Relaxed surfaces of CsCuSnSe3 (C2/c)

Miller indices refer to the conventional cell with roughly a = 11.4 Å, b = 11.4 Å, c = 22.2 Å, beta = 97.4°. A slab's termination, or an adsorbate's site, needn't be the most stable one. Unless it was free, the lattice is the bulk crystal's, which may come from another functional.

A (001) slab (8 Cs, 8 Cu, 24 Se and 8 Sn atoms), relaxed in r2SCAN+rVV10:
48
Lattice="8.1442 0 0 0.0004 8.1442 0 0 0 35.6782" pbc="T T F"
Se -0.001 1.012 8.156
Se 0 5.103 8.156
Cs 4.076 1.01 8.935
Cs 4.076 5.105 8.935
Sn 0.002 3.058 9.805
Sn 0.002 7.13 9.813
Se 2.165 3.057 11.078
Se 5.985 3.057 11.081
Se 2.152 7.13 11.123
Se 5.998 7.13 11.126
Cu 2.018 1.04 12.406
Cu 6.132 1.04 12.408
Cu 2.018 5.075 12.405
Cu 6.132 5.076 12.408
Se 0.004 0.876 13.73
Se 4.074 0.89 13.681
Se 0.004 5.239 13.729
Se 4.074 5.225 13.68
Sn 0.004 3.058 14.95
Sn 4.074 3.058 14.942
Cs 2.051 7.129 15.987
Cs 6.099 7.129 15.98
Se 2.048 3.059 16.618
Se 6.102 3.059 16.614
Se 4.084 7.127 19.064
Se 8.138 7.127 19.06
Cs 4.087 3.056 19.698
Cs 8.135 3.056 19.692
Sn 2.038 7.128 20.729
Sn 6.112 7.128 20.736
Se 2.038 1.165 21.949
Se 2.038 4.946 21.949
Se 6.112 1.151 21.997
Se 6.112 4.961 21.998
Cu 0.023 1.002 23.272
Cu 4.054 1.002 23.27
Cu 0.023 5.11 23.273
Cu 4.054 5.11 23.27
Se 4.188 3.056 24.552
Se 8.034 3.056 24.555
Se 4.201 7.128 24.597
Se 8.021 7.128 24.6
Sn 2.04 3.056 25.865
Sn 2.04 7.128 25.873
Cs 6.11 1.032 26.743
Cs 6.11 5.08 26.743
Se 2.042 1.03 27.522
Se 2.041 5.082 27.522

A (11-1) slab (16 Cs, 16 Cu, 48 Se and 16 Sn atoms), relaxed in r2SCAN+rVV10:
96
Lattice="8.1442 0 0 -2.041 22.5796 0 0 0 32.4588" pbc="T T F"
Se 3.196 4.539 8.365
Se 6.981 4.546 8.361
Sn 1.017 5.412 9.102
Se 1.013 16.577 9.424
Se 5.086 16.619 9.363
Cs 5.089 7.476 9.605
Se 1.02 7.932 9.708
Cs 7.092 0.247 10.035
Cs 3.088 0.264 9.993
Cu -1.062 15.825 10.381
Cu 3.09 15.827 10.381
Cs 1.022 11.663 10.484
Cu 2.98 4.273 10.766
Cu 7.202 4.275 10.762
Se 5.079 10.962 10.952
Se -1.015 20.002 10.962
Se 3.041 19.991 10.968
Se 5.092 2.998 11.108
Se 1.017 2.789 11.161
Sn 1.009 18.315 11.208
Sn 5.089 18.318 11.193
Sn 1.019 7.212 12.229
Se -0.873 14.312 12.152
Se 2.9 14.317 12.153
Sn 5.084 13.026 12.336
Se 3.188 5.974 12.464
Se 6.992 5.976 12.461
Sn 5.091 2.289 13.529
Sn 1.019 2.215 13.602
Se 1.011 17.503 13.586
Se 5.089 17.531 13.573
Se 1.019 9.334 13.691
Cu -1.04 16.19 13.684
Cu 3.068 16.197 13.684
Cs 5.089 8.742 13.78
Se 3.091 0.627 13.924
Se 7.091 0.626 13.933
Cs 1.014 12.788 14.747
Cu 3.041 5.253 14.776
Cu 7.138 5.257 14.774
Cs -1.015 20.223 14.763
Cs 3.042 20.205 14.771
Se 5.084 12.181 14.898
Se 1.015 4.035 15.293
Se 5.091 4.057 15.284
Se -0.895 15.559 16.043
Se 2.923 15.562 16.042
Sn 1.018 8.264 16.127
Sn 5.085 14.316 16.332
Se 3.18 7.018 16.417
Se 6.998 7.021 16.415
Se 1.012 18.523 17.175
Se 5.088 18.544 17.166
Se 1.019 10.398 17.561
Cs 3.061 2.375 17.688
Cs 7.118 2.356 17.696
Cs 5.089 9.792 17.712
Cu -1.035 17.323 17.685
Cu 3.062 17.327 17.683
Se -0.988 21.954 18.525
Se 3.013 21.953 18.535
Cs 1.014 13.838 18.679
Cu 3.035 6.383 18.775
Cu 7.143 6.39 18.775
Se 5.085 13.246 18.768
Se 1.014 5.049 18.886
Se 5.092 5.076 18.873
Sn 1.012 20.29 18.93
Sn 5.084 20.365 18.857
Se -0.889 16.604 19.997
Se 2.916 16.606 19.995
Sn 1.019 9.553 20.123
Sn 5.085 15.367 20.23
Se 3.203 8.263 20.305
Se 6.976 8.268 20.307
Sn 1.015 4.262 21.266
Sn 5.094 4.265 21.251
Se 5.086 19.791 21.297
Se 1.011 19.581 21.351
Se 3.062 2.589 21.491
Se 7.118 2.577 21.497
Se 1.024 11.618 21.506
Cu -1.098 18.305 21.696
Cu 3.123 18.307 21.693
Cs 5.081 10.917 21.975
Cu 3.014 6.753 22.078
Cu 7.165 6.755 22.078
Cs -0.988 22.333 22.424
Cs 3.015 22.316 22.466
Se 5.083 14.647 22.751
Cs 1.014 15.104 22.854
Se 5.09 6.002 23.035
Se 1.017 5.961 23.096
Sn 5.086 17.168 23.357
Se -0.878 18.033 24.098
Se 2.907 18.041 24.094

A (110) slab (16 Cs, 16 Cu, 48 Se and 16 Sn atoms), relaxed in r2SCAN+rVV10:
96
Lattice="8.1442 0 0 -2.0414 21.8349 0 0 0 32.1245" pbc="T T F"
Se 1.015 4.152 8.327
Se 5.094 4.197 8.369
Cs 4.981 8.995 8.352
Se 1.109 9.881 8.733
Se -0.892 15.569 9.066
Se 2.922 15.573 9.063
Cu 3.018 5.11 9.172
Cu 7.163 5.125 9.175
Cs 3.017 20.044 9.922
Cs -0.989 20.061 9.947
Sn 5.086 14.816 9.954
Se 7.121 1.139 10.546
Sn 1.015 2.837 10.452
Sn 5.095 2.841 10.463
Sn 1.038 8.208 10.532
Se 3.062 1.153 10.555
Se 6.977 6.938 10.636
Se 3.211 6.892 10.671
Cs 1.016 12.882 10.702
Se 5.084 12.437 11.005
Cu -1.097 16.235 11.387
Cu 3.124 16.237 11.385
Se 1.012 17.55 11.5
Se 5.087 17.77 11.521
Cu 3.038 5.355 12.534
Cu 7.138 5.393 12.498
Se 1.006 4.049 12.649
Se 5.099 4.068 12.655
Cs 5.089 9.036 12.791
Se 1.029 9.605 12.857
Sn 5.085 13.61 13.363
Se -0.891 14.867 13.362
Se 2.917 14.869 13.359
Sn 1.013 18.683 13.755
Sn 5.086 18.769 13.817
Se -0.987 20.395 13.848
Se 3.013 20.392 13.842
Cs 7.118 1.629 14.313
Cs 3.061 1.654 14.314
Se 3.19 6.514 14.673
Se 6.993 6.52 14.661
Sn 1.021 7.787 14.68
Se 5.083 11.812 15.224
Cs 1.013 12.457 15.167
Cu -1.036 15.98 15.516
Cu 3.063 15.988 15.508
Se 1.011 17.258 15.799
Se 5.088 17.283 15.809
Se 1.015 3.79 16.316
Se 5.092 3.815 16.326
Cu 3.04 5.086 16.616
Cu 7.139 5.093 16.608
Se 1.02 9.262 16.9
Cs 5.09 8.616 16.958
Sn 5.083 13.286 17.445
Se -0.89 14.554 17.463
Se 2.914 14.56 17.452
Cs -1.015 19.445 17.812
Cs 3.042 19.419 17.811
Se 3.09 0.682 18.282
Se 7.09 0.678 18.276
Sn 1.018 2.304 18.308
Sn 5.09 2.391 18.37
Se 3.186 6.204 18.766
Se 6.994 6.206 18.762
Sn 1.018 7.463 18.761
Se 5.074 11.468 19.267
Cs 1.014 12.038 19.334
Se 1.004 17.005 19.469
Se 5.097 17.025 19.476
Cu -1.035 15.681 19.627
Cu 3.065 15.719 19.59
Se 1.016 3.304 20.604
Se 5.091 3.524 20.624
Cu 2.979 4.836 20.74
Cu 7.201 4.838 20.738
Se 1.019 8.636 21.12
Cs 5.087 8.191 21.423
Se -0.874 14.135 21.489
Se 2.893 14.181 21.454
Sn 5.066 12.866 21.592
Se -1.018 19.934 21.579
Se 3.041 19.921 21.569
Sn 1.008 18.232 21.662
Sn 5.088 18.236 21.672
Cs 3.086 1.03 22.202
Cs 7.092 1.013 22.178
Sn 1.017 6.258 22.17
Cu -1.06 15.949 22.95
Cu 3.086 15.964 22.953
Se 3.182 5.5 23.061
Se 6.995 5.505 23.059
Se 4.994 11.193 23.391
Cs 1.122 12.079 23.773
Se 1.009 16.877 23.755
Se 5.088 16.922 23.797

A (101) slab (24 Cs, 24 Cu, 72 Se and 24 Sn atoms), relaxed in r2SCAN+rVV10:
144
Lattice="11.5173 0 0 0 26.0786 0 0 0 31.9252" pbc="T T F"
Se 7.773 4.94 8.251
Se 9.503 17.979 8.251
Se 7.616 1.119 9.125
Se 9.66 14.159 9.125
Cu 8.806 3.099 9.326
Cu 8.47 16.139 9.326
Cs 10.295 6.811 9.591
Cs 6.981 19.85 9.591
Sn 8.034 12.328 9.673
Sn 9.242 25.368 9.673
Sn 6.226 5.229 10.173
Se 9.308 10.106 10.181
Sn 11.05 18.269 10.173
Se 7.968 23.145 10.181
Se 4.722 7.2 10.312
Cs 3.399 10.538 10.316
Se 1.036 20.24 10.312
Cs 2.36 23.577 10.316
Se 10.861 3.382 10.522
Se 6.415 16.422 10.522
Se 4.911 3.126 10.649
Se 0.848 16.165 10.649
Cu 6.478 1.459 11.197
Cu 10.798 14.499 11.197
Cu 0.3 1.515 11.606
Se 6.395 12.434 11.62
Se 0.8 12.628 11.581
Cu 5.459 14.555 11.606
Se 10.881 25.473 11.62
Se 4.958 25.667 11.581
Cs 2.18 5.199 11.867
Cs 3.578 18.238 11.867
Sn 10.788 10.742 12.188
Sn 6.488 23.782 12.188
Se 7.842 5.67 12.362
Se 9.434 18.709 12.362
Sn 9.336 3.596 12.548
Se 0.665 8.524 12.475
Sn 7.94 16.636 12.548
Se 5.094 21.563 12.475
Cs 6.489 9.02 12.792
Cs 10.787 22.059 12.792
Se 2.267 1.753 12.926
Se 3.492 14.792 12.926
Se 7.909 1.607 13.125
Se 9.367 14.646 13.125
Cu 7.844 12.826 13.528
Cu 9.432 25.865 13.528
Cu 2.17 12.836 13.557
Cu 3.589 25.876 13.557
Se 3.685 10.996 13.925
Se 2.074 24.035 13.925
Cs 5.094 3.634 14.223
Se 9.257 10.964 14.169
Cs 0.665 16.674 14.223
Se 8.019 24.003 14.169
Sn 2.146 9.123 14.565
Sn 3.612 22.163 14.565
Se 10.821 4.148 14.656
Se 6.455 17.187 14.656
Sn 0.755 1.977 14.92
Se 3.566 6.933 14.921
Sn 5.004 15.016 14.92
Se 2.192 19.972 14.921
Cs 9.337 7.514 15.206
Cs 7.939 20.553 15.206
Se 5.129 0.208 15.381
Se 0.63 13.247 15.381
Se 10.772 0.038 15.498
Se 6.504 13.078 15.498
Cu 4.943 11.291 15.963
Cu 10.857 11.291 15.963
Cu 0.816 24.331 15.963
Cu 6.419 24.331 15.963
Se 6.504 9.505 16.427
Se 10.772 22.544 16.427
Se 0.63 9.335 16.544
Se 5.129 22.375 16.544
Cs 7.939 2.03 16.72
Cs 9.337 15.069 16.72
Se 2.192 2.61 17.005
Sn 5.004 7.566 17.005
Se 3.566 15.65 17.005
Sn 0.755 20.606 17.005
Se 6.455 5.395 17.269
Se 10.821 18.434 17.269
Sn 3.612 0.42 17.36
Sn 2.146 13.459 17.36
Cs 0.665 5.909 17.703
Cs 5.094 18.948 17.703
Se 9.257 11.619 17.756
Se 8.019 24.658 17.756
Se 3.685 11.587 18.001
Se 2.074 24.626 18.001
Cu 2.17 9.746 18.368
Cu 7.844 9.757 18.398
Cu 3.589 22.786 18.368
Cu 9.432 22.796 18.398
Se 9.367 7.936 18.801
Se 7.909 20.976 18.801
Se 3.492 7.79 19
Se 2.267 20.829 19
Cs 10.787 0.523 19.133
Cs 6.489 13.562 19.133
Sn 7.94 5.947 19.378
Sn 9.336 18.986 19.378
Se 5.094 1.019 19.451
Se 0.665 14.058 19.451
Se 9.434 3.873 19.563
Se 7.842 16.912 19.563
Sn 10.788 11.84 19.738
Sn 6.488 24.88 19.738
Cs 3.578 4.344 20.059
Cs 2.18 17.383 20.059
Cu 5.459 8.028 20.319
Se 0.8 9.955 20.344
Se 6.395 10.149 20.305
Cu 0.3 21.067 20.319
Se 4.958 22.994 20.344
Se 10.881 23.188 20.305
Cu 10.798 8.084 20.728
Cu 6.478 21.123 20.728
Se 0.848 6.417 21.277
Se 4.911 19.456 21.277
Se 6.415 6.161 21.403
Se 10.861 19.2 21.403
Se 1.036 2.343 21.613
Cs 3.399 12.045 21.61
Se 4.722 15.382 21.613
Cs 2.36 25.084 21.61
Se 9.308 12.477 21.744
Se 7.968 25.516 21.744
Sn 11.05 4.314 21.752
Sn 6.226 17.353 21.752
Cs 6.981 2.732 22.334
Sn 8.034 10.254 22.252
Cs 10.295 15.772 22.334
Sn 9.242 23.293 22.252
Cu 8.47 6.444 22.599
Cu 8.806 19.483 22.599
Se 9.66 8.424 22.8
Se 7.616 21.463 22.8
Se 9.503 4.603 23.674
Se 7.773 17.643 23.674

A (112) slab (16 Cs, 16 Cu, 48 Se and 16 Sn atoms), relaxed in r2SCAN+rVV10:
96
Lattice="8.1442 0 0 -2.0423 28.4354 0 0 0 29.7763" pbc="T T F"
Sn 5.084 26.174 7.68
Se 5.083 23.603 8.492
Cs 1.012 24.177 8.713
Se -0.9 27.093 8.818
Se 2.923 27.093 8.818
Cu 0.981 0.95 8.896
Cu 5.128 0.951 8.896
Se 3.054 2.192 8.992
Se 7.127 2.234 8.957
Cs 5.084 5.092 9.548
Cs 1.025 5.093 9.55
Sn 5.083 23.595 11.041
Cs 5.098 17.333 11.141
Cu -1.051 26.846 11.2
Cu 3.075 26.847 11.2
Se 3.055 7.345 11.381
Se 7.126 7.344 11.379
Se 1.019 11.082 11.394
Se 5.091 11.077 11.372
Sn 3.054 1.694 11.48
Sn 7.127 1.688 11.457
Se 3.136 14.253 11.513
Se 7.051 14.251 11.512
Se 5.083 21.056 11.633
Se 1.017 17.797 11.811
Se -0.877 24.549 11.902
Se 2.9 24.55 11.902
Cs 1.014 21.334 12.019
Se 1.012 27.731 12.177
Se 5.084 27.737 12.207
Sn 1.018 8.763 12.313
Sn 5.091 8.771 12.296
Cu 3.038 12.019 12.305
Cu 7.145 12.018 12.306
Sn 1.02 15.362 12.315
Se 1.014 2.972 12.576
Se 5.094 2.97 12.575
Sn 5.083 20.981 14.255
Cu -1.04 24.244 14.298
Cu 3.063 24.244 14.298
Cs 5.092 14.845 14.504
Cs 3.061 5.39 14.656
Cs 7.12 5.39 14.656
Se 3.19 11.7 14.724
Se 6.991 11.7 14.725
Se 1.018 8.309 14.788
Se 5.09 8.332 14.773
Se 5.082 18.471 14.766
Se 1.02 15.214 15.01
Se 1.011 25.353 15.003
Se 5.083 25.377 14.988
Se -0.89 21.985 15.051
Se 2.912 21.985 15.052
Cs -1.018 28.295 15.12
Cs 3.041 28.295 15.12
Cs 1.01 18.84 15.272
Cu 3.039 9.441 15.478
Cu 7.142 9.441 15.479
Sn 1.019 12.705 15.521
Se 3.049 2.279 17.201
Se 7.13 2.278 17.2
Sn 5.081 18.323 17.462
Cu -1.043 21.667 17.471
Cu 3.064 21.666 17.472
Sn 1.01 24.914 17.481
Sn 5.084 24.922 17.463
Se 1.018 5.948 17.569
Se 5.09 5.954 17.599
Cs 5.088 12.351 17.757
Se 3.202 9.135 17.874
Se 6.978 9.136 17.875
Se 5.084 15.889 17.965
Se 1.019 12.629 18.143
Sn 1.017 3.562 18.319
Sn 5.09 3.555 18.297
Se -0.949 19.434 18.264
Se 2.966 19.433 18.264
Se 1.01 22.608 18.404
Se 5.083 22.603 18.382
Se -1.024 26.341 18.397
Se 3.046 26.34 18.395
Cu 3.026 6.838 18.576
Cu 7.153 6.839 18.576
Cs 1.003 16.352 18.636
Sn 1.018 10.09 18.735
Cs 3.06 0.158 20.229
Cs 7.118 0.157 20.226
Se 1.017 3.016 20.82
Se 5.09 3.058 20.784
Cu 3.016 4.299 20.88
Cu 7.163 4.3 20.88
Se 3.178 6.592 20.958
Se 7.002 6.592 20.958
Cs 5.09 9.509 21.064
Se 1.018 10.083 21.284
Sn 1.018 7.511 22.097

A (13-3) slab (32 Cs, 32 Cu, 96 Se and 32 Sn atoms), relaxed in r2SCAN+rVV10 with the first 108 atoms held:
192
Lattice="18.2113 0 0 -6.3808 23.9346 0 0 0 32.4614" pbc="T T F"
Se 0.97 7.441 12.531
Cs 7.292 4.922 12.553
Cu -0.935 8.931 12.708
Cu 8.186 8.945 12.736
Se 16.395 4.346 12.817
Sn 4.548 23.786 12.894
Se 9.101 1.749 13.028
Sn 14.567 6.244 12.952
Cu 1.839 21.098 13.137
Cu 10.929 21.084 13.109
Cs -0.007 1.173 13.293
Se -0.065 22.589 13.314
Se 9.159 22.687 13.531
Se -2.618 19.907 13.613
Se 6.499 19.865 13.625
Cs 2.727 13.324 13.69
Cs 11.84 13.337 13.705
Se 0.118 10.834 13.779
Se 9.236 10.871 13.756
Se 6.307 8.06 13.976
Sn -1.822 12.385 14.132
Sn 7.284 12.389 14.132
Se 3.633 16.883 14.061
Se 12.744 16.892 14.073
Cs 3.633 5.683 14.218
Se 15.544 8.169 14.214
Cu 13.665 9.687 14.347
Cu 4.575 9.701 14.375
Sn 7.286 0.61 14.55
Se 12.74 5.109 14.481
Sn 10.926 7.009 14.604
Se 5.472 2.51 14.673
Cu -1.834 21.866 14.806
Cu 7.256 21.852 14.778
Cs 14.579 1.936 14.935
Se -3.712 23.384 14.939
Sn -4.558 19.168 15.021
Sn 4.547 19.165 15.022
Se -0.913 14.662 15.08
Se 8.198 14.671 15.093
Se 5.524 23.493 15.177
Cs -0.009 18.217 15.448
Se 2.595 20.682 15.397
Se 11.713 20.719 15.374
Se 14.449 11.647 15.54
Se 5.332 11.689 15.529
Cs 9.104 18.229 15.463
Se 2.672 8.866 15.622
Se 11.896 8.965 15.839
Cs 0.007 6.445 15.861
Cu 0.902 10.469 16.044
Cu 9.992 10.455 16.016
Se 9.111 5.87 16.125
Sn 3.644 1.375 16.202
Se 1.817 3.273 16.336
Sn 7.283 7.768 16.26
Cu -5.445 22.622 16.445
Cu 3.645 22.608 16.417
Se 17.242 0.178 16.622
Cs 10.92 2.697 16.601
Se 8.256 0.276 16.839
Se -0.785 21.388 16.933
Se 8.309 21.43 16.921
Cs 13.654 14.848 16.999
Cs 4.556 14.86 17.013
Se 1.952 12.395 17.064
Se 11.045 12.358 17.087
Se -0.978 9.584 17.284
Sn 0 13.912 17.44
Sn 9.105 13.909 17.44
Se -3.652 18.406 17.369
Se 5.46 18.415 17.381
Cs 14.56 7.207 17.527
Se 8.259 9.693 17.522
Cu -2.709 11.225 17.684
Cu 6.381 11.211 17.655
Se 5.455 6.633 17.789
Sn 0.001 2.134 17.858
Sn 3.642 8.532 17.912
Se 16.399 4.034 17.981
Cu -0.029 23.376 18.086
Cu 9.093 23.39 18.114
Se 13.595 0.974 18.247
Cs 7.295 3.46 18.243
Sn -2.738 20.688 18.33
Sn 6.369 20.692 18.329
Se 0.914 16.194 18.401
Se 10.014 16.185 18.388
Se 4.621 1.082 18.485
Se -4.689 22.206 18.705
Se 4.429 22.243 18.683
Se -1.952 13.213 18.837
Se 7.165 13.17 18.848
Cs 10.918 19.74 18.757
Cs 1.82 19.753 18.771
Se 13.599 10.39 18.93
Se 4.612 10.488 19.147
Cs 10.934 7.969 19.169
Cu 2.707 11.979 19.324
Se 1.826 7.393 19.433
Cu 11.829 11.993 19.352
Sn 14.571 2.899 19.51
Se 12.744 4.797 19.644
Sn -0.001 9.291 19.568
Cu 2.741 0.197 19.725
Cu 11.863 0.211 19.753
Se 9.958 1.702 19.93
Cs 3.636 4.221 19.909
Se 10.711 20.511 8.472
Se -0.711 5.821 9.102
Sn 11.977 22.706 9.166
Cs 15.036 3.466 9.341
Se 16.392 0.397 9.968
Cu 15.874 7.228 10.048
Se 7.034 21.184 10.051
Cu 9.159 20.255 10.187
Cs 9.825 11.753 10.289
Cs 0.78 11.993 10.326
Se -4.774 18.354 10.331
Se 4.41 18.474 10.275
Se 7.401 9.007 10.372
Se -1.634 9.403 10.49
Cu 11.846 20.238 10.525
Se 13.631 6.566 10.599
Sn 14.572 11.001 10.602
Se 10.467 15.22 11.015
Se 1.555 15.362 11.006
Sn 8.195 23.089 11.235
Cs 11.176 4.124 11.266
Sn 0.251 5.343 11.359
Cu 5.309 20.28 11.53
Cs 3.757 0.454 11.559
Se 12.822 1.089 11.566
Cu 12.163 8.092 11.627
Sn 5.785 10.372 11.609
Se 3.536 21.867 11.642
Se 2.029 3.625 11.673
Se 6.394 12.886 11.739
Cs -1.773 16.719 11.705
Sn 11.609 17.271 11.73
Sn 2.568 17.524 11.694
Se -2.703 13.151 11.836
Cs 7.029 16.655 11.798
Se -5.439 22.093 11.797
Cu -4.267 20.053 11.909
Se 3.466 9.845 12.142
Se 9.856 19.129 12.142
Se 0.764 19.252 12.085
Se 12.688 10.263 12.216
Se 9.978 7.339 12.288
Se 0.949 1.804 20.174
Se 10.07 22.814 20.246
Se 12.902 13.948 20.319
Se 1.081 23.232 20.319
Se 3.783 13.825 20.377
Cu 8.814 13.024 20.553
Se 7.25 19.926 20.625
Se 9.986 10.984 20.664
Sn 11.149 15.806 20.732
Cs -2.483 16.422 20.664
Se -1.847 20.191 20.722
Cu 16.976 1.05 20.834
Se 8.898 5.518 20.788
Se 1.011 11.21 20.819
Sn 1.979 15.553 20.767
Cs 6.32 16.358 20.756
Se -1.895 8.054 20.895
Cs 7.17 8.688 20.902
Cu -0.762 12.797 20.932
Sn -1.238 22.705 20.853
Sn 10.676 3.8 21.102
Cs -0.249 5.018 21.196
Sn 14.563 9.988 21.226
Se 12.291 17.857 21.447
Se 2.992 17.715 21.456
Se 15.507 2.576 21.863
Cu 10.912 12.84 21.936
Sn 8.186 22.076 21.86
Se 6.18 23.674 21.972
Se 3.527 0.135 22.089
Se 9.321 14.723 22.131
Cs 3.767 21.084 22.135
Se 0.137 14.603 22.187
Cs -5.278 21.324 22.173
Cu 13.599 12.822 22.274
Cu 13.265 1.914 22.413
Se -2.487 11.893 22.41
Se 12.746 8.746 22.494
Cs 14.103 5.676 23.12
Sn 10.781 10.372 23.295
Se 11.638 3.322 23.359
Se 12.047 12.566 23.99

A (13-3) slab (32 Cs, 32 Cu, 96 Se and 32 Sn atoms), relaxed in r2SCAN+rVV10 with the first 108 atoms held:
192
Lattice="18.2113 0 0 -6.3808 23.9346 0 0 0 32.4614" pbc="T T F"
Se 0.97 7.441 12.531
Cs 7.292 4.922 12.553
Cu -0.935 8.931 12.708
Cu 8.186 8.945 12.736
Se 16.395 4.346 12.817
Sn 4.548 23.786 12.894
Se 9.101 1.749 13.028
Sn 14.567 6.244 12.952
Cu 1.839 21.098 13.137
Cu 10.929 21.084 13.109
Cs -0.007 1.173 13.293
Se -0.065 22.589 13.314
Se 9.159 22.687 13.531
Se -2.618 19.907 13.613
Se 6.499 19.865 13.625
Cs 2.727 13.324 13.69
Cs 11.84 13.337 13.705
Se 0.118 10.834 13.779
Se 9.236 10.871 13.756
Se 6.307 8.06 13.976
Sn -1.822 12.385 14.132
Sn 7.284 12.389 14.132
Se 3.633 16.883 14.061
Se 12.744 16.892 14.073
Cs 3.633 5.683 14.218
Se 15.544 8.169 14.214
Cu 13.665 9.687 14.347
Cu 4.575 9.701 14.375
Sn 7.286 0.61 14.55
Se 12.74 5.109 14.481
Sn 10.926 7.009 14.604
Se 5.472 2.51 14.673
Cu -1.834 21.866 14.806
Cu 7.256 21.852 14.778
Cs 14.579 1.936 14.935
Se -3.712 23.384 14.939
Sn -4.558 19.168 15.021
Sn 4.547 19.165 15.022
Se -0.913 14.662 15.08
Se 8.198 14.671 15.093
Se 5.524 23.493 15.177
Cs -0.009 18.217 15.448
Se 2.595 20.682 15.397
Se 11.713 20.719 15.374
Se 14.449 11.647 15.54
Se 5.332 11.689 15.529
Cs 9.104 18.229 15.463
Se 2.672 8.866 15.622
Se 11.896 8.965 15.839
Cs 0.007 6.445 15.861
Cu 0.902 10.469 16.044
Cu 9.992 10.455 16.016
Se 9.111 5.87 16.125
Sn 3.644 1.375 16.202
Se 1.817 3.273 16.336
Sn 7.283 7.768 16.26
Cu -5.445 22.622 16.445
Cu 3.645 22.608 16.417
Se 17.242 0.178 16.622
Cs 10.92 2.697 16.601
Se 8.256 0.276 16.839
Se -0.785 21.388 16.933
Se 8.309 21.43 16.921
Cs 13.654 14.848 16.999
Cs 4.556 14.86 17.013
Se 1.952 12.395 17.064
Se 11.045 12.358 17.087
Se -0.978 9.584 17.284
Sn 0 13.912 17.44
Sn 9.105 13.909 17.44
Se -3.652 18.406 17.369
Se 5.46 18.415 17.381
Cs 14.56 7.207 17.527
Se 8.259 9.693 17.522
Cu -2.709 11.225 17.684
Cu 6.381 11.211 17.655
Se 5.455 6.633 17.789
Sn 0.001 2.134 17.858
Sn 3.642 8.532 17.912
Se 16.399 4.034 17.981
Cu -0.029 23.376 18.086
Cu 9.093 23.39 18.114
Se 13.595 0.974 18.247
Cs 7.295 3.46 18.243
Sn -2.738 20.688 18.33
Sn 6.369 20.692 18.329
Se 0.914 16.194 18.401
Se 10.014 16.185 18.388
Se 4.621 1.082 18.485
Se -4.689 22.206 18.705
Se 4.429 22.243 18.683
Se -1.952 13.213 18.837
Se 7.165 13.17 18.848
Cs 10.918 19.74 18.757
Cs 1.82 19.753 18.771
Se 13.599 10.39 18.93
Se 4.612 10.488 19.147
Cs 10.934 7.969 19.169
Cu 2.707 11.979 19.324
Se 1.826 7.393 19.433
Cu 11.829 11.993 19.352
Sn 14.571 2.899 19.51
Se 12.744 4.797 19.644
Sn -0.001 9.291 19.568
Cu 2.741 0.197 19.725
Cu 11.863 0.211 19.753
Se 9.958 1.702 19.93
Cs 3.636 4.221 19.909
Se 10.767 20.51 8.435
Se -0.703 5.838 9.102
Sn 11.997 22.731 9.15
Cs 15.044 3.464 9.346
Se 16.391 0.392 9.964
Cu 15.888 7.235 10.038
Se 7.077 21.148 10.053
Cu 9.235 20.256 10.159
Cs 9.846 11.752 10.287
Cs 0.747 11.993 10.327
Se -4.767 18.349 10.335
Se 4.414 18.488 10.272
Se 7.403 9.011 10.372
Se -1.674 9.423 10.507
Sn 14.514 11.042 10.543
Cu 11.916 20.258 10.472
Se 13.639 6.589 10.598
Se 10.468 15.228 11.018
Se 1.573 15.368 10.999
Sn 8.2 23.075 11.23
Cs 11.188 4.126 11.267
Sn 0.253 5.345 11.368
Cu 5.325 20.281 11.536
Cs 3.757 0.451 11.561
Se 12.821 1.075 11.553
Cu 12.157 8.1 11.632
Sn 5.786 10.377 11.603
Se 3.538 21.866 11.642
Se 2.023 3.618 11.659
Se 6.395 12.889 11.74
Cs -1.769 16.703 11.713
Sn 11.6 17.284 11.736
Sn 2.571 17.535 11.691
Se -2.703 13.157 11.847
Cs 7.038 16.653 11.786
Se -5.441 22.092 11.8
Cu -4.258 20.054 11.909
Se 3.468 9.852 12.143
Se 9.847 19.134 12.146
Se 0.76 19.251 12.09
Se 12.675 10.27 12.221
Se 9.976 7.335 12.287
Se 0.952 1.808 20.174
Se 10.083 22.807 20.24
Se 12.911 13.943 20.315
Se 1.079 23.225 20.319
Se 3.787 13.826 20.372
Cu 8.804 13.023 20.552
Se 7.25 19.92 20.615
Se 9.988 10.985 20.661
Sn 11.158 15.793 20.725
Cs -2.492 16.424 20.675
Cs 6.315 16.374 20.749
Se -1.848 20.188 20.721
Cu 16.982 1.043 20.83
Se 8.904 5.525 20.803
Se 1.008 11.211 20.819
Sn 1.976 15.542 20.77
Se -1.894 8.067 20.908
Cs 7.171 8.691 20.901
Cu -0.778 12.796 20.926
Sn -1.239 22.7 20.859
Sn 10.674 3.797 21.094
Cs -0.261 5.017 21.195
Sn 14.558 10.002 21.231
Se 12.29 17.849 21.444
Se 2.973 17.709 21.462
Se 15.5 2.554 21.863
Sn 8.244 22.035 21.919
Cu 10.842 12.819 21.99
Se 6.221 23.654 21.955
Se 3.524 0.132 22.09
Se 9.313 14.728 22.126
Cs 3.8 21.084 22.135
Se 0.132 14.589 22.189
Cs -5.299 21.325 22.174
Cu 13.523 12.821 22.302
Cu 13.251 1.908 22.423
Se -2.53 11.929 22.408
Se 12.748 8.75 22.497
Cs 14.094 5.678 23.115
Sn 10.761 10.346 23.311
Se 11.631 3.305 23.36
Se 11.991 12.567 24.026
